Relaxed point defects in Er5Rh2Te2 (Cmce)

Each is one defect in a periodic cell, named by the atoms that it adds and removes. Nearby atoms may have rearranged, and its site needn't be the most stable one. Unless it was free, the lattice is the bulk crystal's, which may come from another functional.

One Er vacancy (Er29Rh12Te12, net moment 1.3 μB), relaxed in r2SCAN+rVV10:
53
Lattice="0 7.6065 -7.5946 7.7095 -11.4097 0 -7.7095 -11.4097 0" pbc="T T T"
Er 0 -7.582 -7.565
Te -3.272 -7.592 -7.542
Te 3.272 -7.592 -7.542
Rh 0 -12.317 -6.49
Er -5.999 -6.281 -6.451
Er 5.999 -6.281 -6.451
Rh 0 -4.852 -6.539
Rh 0 2.71 -6.537
Er -1.802 -10.186 -6.389
Er 1.802 -10.186 -6.389
Er -1.818 -2.58 -6.389
Er 1.818 -2.58 -6.389
Er -1.71 -14.115 -5.11
Er 1.71 -14.115 -5.11
Er -1.855 1.224 -5.059
Er 1.855 1.224 -5.059
Er -1.809 -6.353 -4.967
Er 1.809 -6.353 -4.967
Rh 0 -1.054 -4.892
Rh 0 -8.66 -4.834
Rh 0 -16.353 -4.639
Te -3.237 -11.48 -3.829
Er 0 -11.482 -3.799
Te 3.237 -11.48 -3.829
Te -4.492 -7.606 -3.797
Te 4.492 -7.606 -3.797
Te -3.237 -3.733 -3.766
Er 0 -3.731 -3.795
Te 3.237 -3.733 -3.766
Er 0 3.803 -3.797
Rh 0 1.14 -2.955
Rh 0 -6.553 -2.76
Rh 0 -14.159 -2.703
Er -1.809 -8.86 -2.628
Er 1.809 -8.86 -2.628
Er -1.855 -16.437 -2.535
Er 1.855 -16.437 -2.535
Er -1.71 -1.098 -2.485
Er 1.71 -1.098 -2.485
Er -1.818 -12.632 -1.205
Er 1.818 -12.632 -1.205
Er -1.802 -5.027 -1.206
Er 1.802 -5.027 -1.206
Rh 0 -17.923 -1.057
Rh 0 -10.361 -1.056
Er -5.999 -8.932 -1.144
Er 5.999 -8.932 -1.144
Rh 0 -2.896 -1.105
Te -3.272 -7.62 -0.053
Te 3.272 -7.62 -0.053
Te -4.463 -11.41 0
Te 4.463 -11.41 0
Er 0 -7.631 -0.029
